Relaxed structures: amorphous In59Al23Zr18 oxide

A learned potential made each cell by melting and quenching, and DFT then relaxed it at 0 K.

A cell of the glass, with its volume free (Al9In23O62Zr7), relaxed in r2SCAN+rVV10:
101
Lattice="10.8495 0 0 0 10.8495 0 0 0 10.8495" pbc="T T T"
In 6.334 6.443 0.327
In 10.271 1.978 0.41
In 4.469 8.732 0.391
In 5.802 2.946 0.49
O 3.654 3.038 0.703
O 3.085 0.306 0.834
In 9.05 4.939 0.768
In 1.382 5.848 1.04
O 6.476 9.281 1.019
O 6.061 0.986 1.104
In 10.425 9.42 1.192
Al 2.357 1.915 1.285
O 8.853 0.068 1.441
O 8.761 3.002 1.527
O 4.701 6.896 1.505
O 1.388 7.85 1.586
O 0.699 2.005 2.108
O 10.49 5.404 2.181
O 7.627 5.812 2.166
In 4.554 0.359 2.318
O 9.111 8.405 2.404
O 5.927 3.515 2.49
O 4.017 9.136 2.548
O 0.907 10.282 2.721
O 2.148 4.845 2.8
In 7.562 9.746 2.944
O 3.144 1.856 2.982
In 3.992 3.989 3.23
Al 4.905 7.321 3.241
Al 6.75 4.853 3.337
Zr 1.987 8.686 3.328
In 9.453 2.851 3.442
In 9.522 6.768 3.507
O 5.917 0.189 3.885
Zr 1.406 1.03 3.921
O 5.293 5.687 3.855
O 6.226 8.284 4.031
O 8.435 1.282 4.333
Al 1.135 4.684 4.29
O 0.435 3.016 4.501
O 7.838 3.955 4.464
O 3.543 7.6 4.469
O 0.497 7.926 4.452
O 2.67 10.266 4.69
In 6.495 2.027 4.867
O 4.766 3.129 4.986
O 10.542 5.478 4.975
In 4.779 9.601 4.996
O 8.19 9.526 5.146
O 10.824 0.407 5.23
O 8.168 6.697 5.171
O 2.526 5.05 5.386
Al 9.095 0.123 5.5
Al 7.244 8.094 5.745
O 2.271 1.707 5.87
In 8.592 4.948 6.261
In 0.137 7.193 6.305
Zr 3.451 6.785 6.397
In 3.395 3.452 6.471
O 4.547 0.084 6.557
O 5.456 8.216 6.559
In 0.329 2.059 6.698
O 6.793 1.697 6.852
Zr 2.605 10.695 6.89
O 2.673 8.656 7.057
O 9.19 0.602 7.194
O 9.817 3.442 7.329
O 4.601 5.566 7.382
O 9.822 6.02 7.641
O 1.698 6.378 7.567
O 7.676 8.065 7.571
O 7.242 4.368 7.749
O 10.677 8.623 7.85
O 1.653 3.487 7.85
O 0.953 0.408 7.997
In 5.371 1.033 8.232
In 8.176 2.437 8.23
O 4.545 3.127 8.244
Al 6.108 8.527 8.271
Al 5.646 4.58 8.411
Zr 0.357 4.86 8.746
Zr 10.083 10.422 8.711
O 3.315 0.766 8.807
In 9.079 7.453 9.032
In 1.584 7.97 9.032
O 6.273 10.127 9.036
In 2.89 3.101 9.581
O 5.454 7.616 9.625
O 6.717 1.891 9.703
O 9.141 1.125 9.753
O 2.954 9.171 9.921
O 0.159 6.724 9.994
Al 2.249 0.052 10.127
O 10.161 3.869 10.147
O 1.991 4.946 10.129
O 8.911 9.301 10.053
O 5.718 4.675 10.184
O 8.147 6.193 10.309
O 0.591 10.135 10.348
O 1.468 1.796 10.503
Zr 7.394 10.822 10.737

A cell of the glass, with its volume free (Al9In23O62Zr7), relaxed in r2SCAN+rVV10:
101
Lattice="10.7898 0 0 0 10.7898 0 0 0 10.7898" pbc="T T T"
O 9.477 0.517 0.042
O 8.131 5.962 0.012
O 1.248 9.445 0.062
Al 4.032 5.623 0.425
O 4.128 10.579 0.69
In 9.576 4.748 0.811
In 0.956 7.295 0.765
O 3.666 2.714 1.014
O 5.697 5.327 1.012
Zr 1.645 3.172 1.092
O 6.905 0.588 1.331
O 2.615 5.105 1.345
In 6.874 7.199 1.251
In 8.49 2.014 1.541
In 3.944 8.746 1.591
In 0.003 10.603 1.561
O 10.493 2.955 1.69
O 8.563 8.741 1.693
In 4.978 1.357 1.795
O 1.572 1.124 2.06
O 10.463 6.182 2.095
O 2.388 7.419 2.272
O 5.846 8.643 2.351
O 0.247 8.75 2.522
O 8.377 3.917 2.571
Al 9.537 7.589 2.772
O 9.163 0.523 2.965
O 7.808 6.573 3.021
In 7.374 9.998 2.985
O 5.947 2.694 3.12
In 6.482 4.734 3.056
O 1.558 3.852 3.286
Zr 2.58 5.575 3.458
O 3.283 9.371 3.499
O 4.565 5.664 3.558
In 10.237 3.898 3.708
Al 1.649 8.615 3.673
O 5.567 0.09 3.867
In 1.819 1.311 4.125
O 9.619 7.727 4.529
Al 4.689 9.449 4.542
O 3.679 2.106 4.627
O 10.749 2.111 4.705
O 1.672 7.078 4.664
O 1.161 10.089 4.76
Zr 5.743 1.839 5.013
In 7.628 7.333 5.028
Zr 9.212 0.925 5.09
O 5.636 8.05 5.08
O 7.987 9.947 5.08
O 7.831 2.359 5.154
O 6.768 5.299 5.323
O 9.768 5.006 5.39
In 4.847 6.114 5.637
O 3.131 4.69 5.689
In 0.003 6.841 6.017
O 3.853 10.061 5.985
Al 3.305 2.916 6.226
O 2.013 1.445 6.481
In 8.186 4.232 6.493
O 6.136 0.54 6.685
O 5.064 2.837 6.711
Zr 1.899 10.068 6.696
O 8.261 7.755 6.99
O 9.251 0.502 7.06
O 0.621 8.552 7.127
Zr 7.715 9.863 7.204
O 3.968 6.929 7.296
Al 4.689 10.326 7.545
O 0.771 5.685 7.63
In 2.747 5.4 7.797
O 7.515 2.969 7.922
O 2.594 3.292 7.887
O 5.926 9.134 7.895
Al 6.068 1.822 8.144
Al 1.326 1.974 8.141
O 10.611 2.901 8.187
O 9.051 5.234 8.315
O 0.983 0.187 8.393
O 3.251 9.461 8.381
O 4.394 0.976 8.575
O 6.524 6.111 8.608
Al 10.667 4.624 8.704
O 7.269 0.543 8.921
In 9.018 1.768 8.961
Zr 8.356 7.095 9.002
In 5.027 7.612 8.96
O 8.81 9.204 8.954
In 0.083 9.16 9.074
In 3.806 2.877 9.636
O 3.83 4.984 9.596
O 5.802 2.72 9.756
In 6.901 4.423 9.787
O 10.423 7.278 9.939
O 1.873 1.954 9.991
In 2.744 10.744 9.969
O 6.772 8.233 10.237
O 0.534 4.507 10.365
O 8.483 3.176 10.55
In 7.662 10.094 10.587
O 3.964 7.364 10.78

A cell of the glass, with its volume free (Al9In23O62Zr7), relaxed in r2SCAN+rVV10:
101
Lattice="10.9388 0 0 0 10.9388 0 0 0 10.9388" pbc="T T T"
In 7.417 4.976 0.108
O 10.656 7.455 0.249
O 8.385 9.753 0.196
O 3.475 8.739 0.304
In 5.234 2.162 0.4
In 5.515 8.459 0.488
In 8.91 1.926 0.83
Zr 2.534 10.52 1.008
Al 1.146 2.583 1.149
O 5.893 3.99 1.292
O 2.22 3.956 1.454
In 4.386 5.656 1.485
O 0.82 9.462 1.616
O 6.194 10.01 1.746
O 8.521 5.671 1.752
O 10.527 2.831 1.906
Al 7.923 9.926 1.875
In 0.627 7.239 2
O 1.712 1.179 2.064
O 5.535 7.218 2.197
O 8.762 0.32 2.629
O 5.147 1.558 2.559
O 8.535 8.48 2.638
O 2.592 6.792 2.675
O 7.977 2.813 2.827
O 3.567 9.991 2.754
Al 5.147 10.761 2.947
In 9.476 4.338 3.02
In 7.355 6.755 3.052
O 0.331 5.43 3.204
O 4.265 4.528 3.254
Zr 2.217 4.652 3.337
Zr 5.981 3.172 3.601
O 0.3 8.054 3.928
In 0.952 1.27 3.991
Al 8.504 1.435 3.976
In 2.596 8.604 4.032
O 6.695 5.037 4.068
O 5.86 10.245 4.436
O 1.896 3.029 4.493
In 9.333 8.848 4.469
O 10.026 2.075 4.658
O 7.057 1.821 4.936
O 1.793 10.631 4.925
O 9.302 5.437 4.96
O 7.264 7.659 5.014
In 4.935 5.632 5.067
O 4.381 7.716 5.088
O 2.733 5.615 5.279
In 0.266 6.42 5.326
Al 5.829 8.699 5.253
O 4.836 3.496 5.605
O 8.69 10.476 5.559
O 1.839 8.335 6.044
In 9.908 3.489 6.234
In 6.724 0.287 6.336
O 9.751 7.744 6.291
In 2.549 3.678 6.421
O 0.615 4.728 6.509
O 7.975 4.059 6.642
Al 1.684 10.067 6.591
Zr 8.058 6.174 6.68
O 5.808 9.438 6.831
O 5.958 5.818 6.965
In 3.033 6.931 6.988
In 6.182 3.372 7.273
O 0.157 10.588 7.333
Zr 9.292 9.461 7.483
O 5.622 1.434 7.669
O 2.154 2.103 7.72
O 3.002 10.309 7.775
O 3.362 4.983 7.916
O 7.697 7.895 7.885
O 10.116 2.677 8.14
O 9.31 5.585 8.333
Al 6.115 8.553 8.286
O 8.017 10.79 8.284
O 4.56 7.641 8.437
O 1.75 7.353 8.578
In 3.797 1.183 8.669
In 0.466 1.177 8.876
O 6.543 4.345 9.148
Zr 5.028 5.61 9.071
O 10.16 8.759 9.1
Al 9.892 4.07 9.184
In 10.855 6.747 9.234
In 2.861 8.896 9.306
O 4.251 3.074 9.676
O 0.471 4.799 9.735
O 6.059 9.587 9.712
In 2.386 4.079 9.847
Al 7.415 10.728 9.951
O 1.395 10.309 10.124
O 1.413 2.28 10.408
O 10.052 0.668 10.511
O 6.215 6.66 10.472
O 8.925 3.67 10.581
O 3.6 5.683 10.561
O 3.918 0.573 10.758
O 7.086 1.269 10.859
Zr 10.506 9.602 10.92

A cell of the glass, with its volume free (Al9In23O62Zr7), relaxed in r2SCAN+rVV10:
101
Lattice="10.8183 0 0 0 10.8183 0 0 0 10.8183" pbc="T T T"
O 9.43 8.411 0.097
O 1.058 8.948 0.155
O 6.567 4.286 0.307
Zr 10.285 4.778 0.423
Al 4.556 7.094 0.563
Zr 7.036 2.289 0.696
In 7.501 8.212 0.817
In 4.478 4.09 0.934
Zr 10.323 10.141 0.934
O 3.421 10.603 0.957
Al 1.208 7.39 1.137
O 8.681 1.056 1.295
O 0.524 3.309 1.398
O 5.413 8.596 1.435
O 6.239 0.459 1.517
In 2.358 1.577 1.534
O 8.743 3.866 1.629
O 2.904 7.144 1.558
O 5.123 5.907 2.036
O 0.56 0.611 2.14
O 0.145 6.105 2.076
O 8.78 9.527 2.218
O 3.046 3.423 2.251
In 7.079 5.073 2.345
O 6.053 3.117 2.446
O 0.597 8.709 2.503
Al 7.677 0.063 2.575
In 9.877 2.167 2.653
O 7.84 7.067 2.716
In 4.627 10.195 2.758
In 1.404 4.539 2.952
In 9.806 7.745 3.282
O 3.053 0.668 3.466
In 3.808 6.772 3.459
O 6.575 9.908 3.671
O 8.152 1.227 3.854
In 1.498 9.994 3.919
O 3.466 8.815 4.021
O 10.688 3.468 4.068
O 7.409 4.684 4.389
O 2.284 5.73 4.386
In 6.324 2.785 4.467
Zr 6.918 8.039 4.479
O 0.474 0.735 4.927
O 5.376 6.806 4.906
O 5.292 1.007 5.026
O 10.192 6.615 4.95
O 8.66 9.089 5.034
Al 3.552 1.096 5.137
In 9.342 4.734 5.122
O 2.871 2.667 5.556
Zr 7.467 0.156 5.699
O 0.383 8.823 5.656
In 0.814 2.564 5.836
O 5.227 4.049 5.866
O 7.853 7.022 6.017
In 4.001 8.938 6.115
O 6.065 9.236 6.071
O 2.755 10.622 6.069
O 7.425 2.175 6.157
In 1.443 6.289 6.241
Al 9.528 7.898 6.254
O 0.242 4.408 6.492
Zr 6.489 5.549 6.5
Al 3.746 3.66 6.722
Zr 0.444 10.515 6.782
O 9.335 0.314 6.888
O 8.3 4.586 6.927
O 2.821 7.652 7.131
O 2.872 5.005 7.366
O 10.566 6.78 7.502
O 6.809 0.154 7.703
O 0.901 1.593 7.709
O 5.664 7.053 7.703
In 6.461 2.535 7.931
O 8.921 8.694 7.9
O 4.315 2.558 7.98
In 6.804 8.726 8.077
In 9.888 4.849 8.181
O 6.248 4.64 8.407
O 0.991 9.458 8.41
In 3.821 6.459 8.577
In 8.573 0.229 8.888
O 4.085 0.035 9.053
In 10.552 7.941 9.245
Al 3.795 1.736 9.427
Al 0.581 1.928 9.398
O 7.653 2.045 9.588
O 10.663 3.519 9.596
Al 6.967 5.381 9.838
In 2.541 9.653 9.764
O 8.757 5.471 9.893
O 4.039 8.203 9.946
O 10.371 0.557 10.012
O 7.143 9.667 9.995
O 2.175 1.826 10.17
O 3.99 5.593 10.422
O 0.631 6.374 10.459
O 6.375 6.884 10.518
O 4.926 2.22 10.704
In 5.246 10.191 10.688

A cell of the glass, with its volume free (Al9In23O62Zr7), relaxed in r2SCAN+rVV10:
101
Lattice="11.0735 0 0 0 11.0735 0 0 0 11.0735" pbc="T T T"
O 3.607 2.039 0.148
Zr 9.546 2.564 0.087
O 5.125 4.924 0.07
O 1.758 11.033 0.179
O 7.507 6.294 0.289
O 2.12 7.294 0.253
In 8.768 8.643 0.262
O 7.007 9.799 0.353
O 0.564 2.275 0.8
In 9.738 5.75 0.831
Al 3.694 0.298 0.895
O 7.228 2.71 0.99
O 2.485 4.786 1.153
O 10.402 9.383 1.394
Zr 7.457 0.574 1.48
In 0.161 0.246 1.702
O 3.44 9.617 1.688
O 5.338 0.494 1.763
O 9.368 1.202 1.791
O 9.6 3.895 1.815
In 2.52 2.948 1.973
Al 7.083 6.585 2.016
O 5.613 7.447 2.02
O 8.769 7.26 2.142
In 2.33 6.597 2.18
O 0.158 5.928 2.449
In 5.473 9.376 2.379
O 2.961 0.954 2.475
O 7.474 10.035 2.836
In 7.835 3.494 3.08
Al 10.793 4.285 3.094
O 6.794 5.251 3.106
In 10.589 8.007 3.098
O 4.389 3.225 3.248
O 6.979 1.638 3.476
O 1.133 3.385 3.518
O 1.62 8.121 3.494
In 2.489 10.105 3.591
O 0.614 10.92 3.692
Zr 4.767 1.332 3.807
O 3.534 6.229 3.832
O 4.504 10.084 4.226
O 9.54 4.105 4.307
In 5.057 4.906 4.286
Al 8.149 9.94 4.42
O 9.624 8.97 4.642
O 8.738 0.432 4.968
O 3.226 1.249 5.091
In 1.991 6.471 5.178
O 11.001 6.768 5.184
Al 7.461 1.61 5.35
O 6.992 3.381 5.337
In 1.722 2.58 5.36
O 6.902 9.374 5.497
In 10.657 10.787 5.576
O 5.839 0.93 5.707
O 2.66 4.47 5.872
In 9.707 5.317 5.925
O 0.238 1.487 6.303
O 5.557 5.291 6.261
O 0.762 9.107 6.265
Zr 5.084 10.201 6.299
O 8.588 7.069 6.441
Al 10.312 8.083 6.376
O 0.216 4.196 6.829
O 2.723 7.207 6.966
O 8.136 1.962 7.09
O 9.405 9.602 7.108
O 3.327 10.024 7.128
Zr 6.743 3.95 7.316
Zr 7.682 8.636 7.281
O 5.551 8.38 7.413
Al 2.093 8.851 7.363
O 8.718 4.435 7.546
In 10.132 2.63 7.565
In 4.679 6.586 7.643
Zr 2.044 4.437 7.84
O 10.598 7.041 7.911
O 6.468 10.461 8.107
O 2.144 2.598 8.397
O 3.884 4.953 8.619
O 6.735 5.626 8.713
In 7.405 1.025 8.756
O 6.169 2.719 8.92
In 8.872 6.106 8.936
O 1.534 8.621 9.035
O 7.845 8.163 9.336
O 1.342 5.607 9.373
Al 0.543 7.175 9.364
O 10.552 1.936 9.453
In 5.805 9.229 9.749
O 4.869 7.321 9.922
In 1.571 1.691 10.084
O 9.4 4.439 10.274
Al 6.124 6.087 10.313
O 4.242 10.439 10.409
In 3.222 5.662 10.506
O 10.216 7.21 10.501
O 8.278 0.953 10.562
In 2.619 9.166 10.753
In 5.479 2.952 10.909

A cell of the glass, with its volume free (Al9In23O62Zr7), relaxed in r2SCAN+rVV10:
101
Lattice="10.9684 0 0 0 10.9684 0 0 0 10.9684" pbc="T T T"
O 5.321 0.983 0.133
O 8.563 6.338 0.105
Al 1.297 10.367 0.245
O 9.122 3.478 0.313
O 8.615 0.777 0.354
O 2.993 10.359 0.715
In 4.181 7.088 0.908
O 3.415 2.974 1.023
O 1.503 5.341 1.162
In 7.05 5.591 1.313
O 0.048 10.405 1.526
O 0.202 2.572 1.588
O 5.203 9.08 1.638
O 6.961 2.138 1.923
Zr 9.426 8.949 1.876
Al 8.248 0.986 2.104
In 4.951 2.171 2.127
O 2.639 7.767 2.086
Al 9.713 3.621 2.169
In 1.898 3.548 2.278
O 5.377 6.302 2.548
O 8.067 7.449 2.643
O 8.162 4.498 2.696
Zr 1.263 6.458 2.834
In 3.277 9.703 2.752
O 8.323 10.358 2.841
O 10.728 7.898 2.957
O 4.018 0.675 3.107
O 9.281 2.039 3.117
O 10.631 4.983 3.086
In 0.323 0.802 3.262
In 6.224 8.187 3.305
O 2.593 5.065 3.585
O 5.315 3.441 3.798
O 1.549 2.331 3.943
O 1.655 10.208 3.903
In 9.108 6.149 4.092
In 7.371 3.177 4.26
In 4.528 5.258 4.256
O 6.8 1.137 4.399
O 4.658 9.19 4.453
O 10.217 10.714 4.846
In 4.878 0.416 4.908
O 1.617 7.159 4.889
In 0.468 8.905 5.028
O 7.292 8.943 5.028
Zr 8.149 10.813 5.15
O 7.989 4.894 5.346
O 5.531 6.628 5.446
O 9.722 7.589 5.6
In 2.368 2.72 5.747
O 3.381 4.536 6.081
O 8.786 1.553 6.242
O 3.787 1.407 6.325
Zr 5.552 8.611 6.31
Zr 1.99 5.908 6.408
O 0.504 4.73 6.677
O 5.892 10.649 6.664
O 6.506 3.183 6.922
In 6.661 5.379 6.91
Al 8.713 8.268 6.88
In 10.604 0.358 6.991
O 0.84 2.065 7.011
O 1.008 9.701 6.977
O 8.746 10.043 7.043
O 7.063 7.758 7.421
O 3.908 8.194 7.423
Al 8.021 2.474 7.497
Al 0.044 3.432 7.742
In 5.222 1.504 7.821
O 9.315 3.422 8.185
O 5.131 5.714 8.348
O 2.273 6.429 8.321
In 2.508 9.534 8.389
O 9.361 8.054 8.507
O 7.798 5.624 8.658
O 7.22 1.483 8.815
Al 3.922 6.941 8.803
O 3.921 0.011 9.033
O 10.05 0.692 8.974
O 4.285 2.978 9.087
O 0.556 3.677 9.447
In 8.384 10.589 9.36
Zr 7.523 7.406 9.642
Al 4.933 4.523 9.677
In 9.435 4.943 9.763
Al 10.561 8.114 9.757
O 6.716 9.463 9.776
O 10.937 6.432 9.901
O 1.006 9.155 9.938
O 3.844 8.308 9.976
In 1.657 5.321 10.091
O 1.376 0.959 10.392
In 3.301 1.642 10.385
O 3.702 5.64 10.363
In 10.541 1.96 10.593
Zr 4.96 9.958 10.742
In 7.146 2.327 10.783
O 9.309 8.867 10.847
O 6.157 4.143 10.888
O 6.032 6.975 10.897
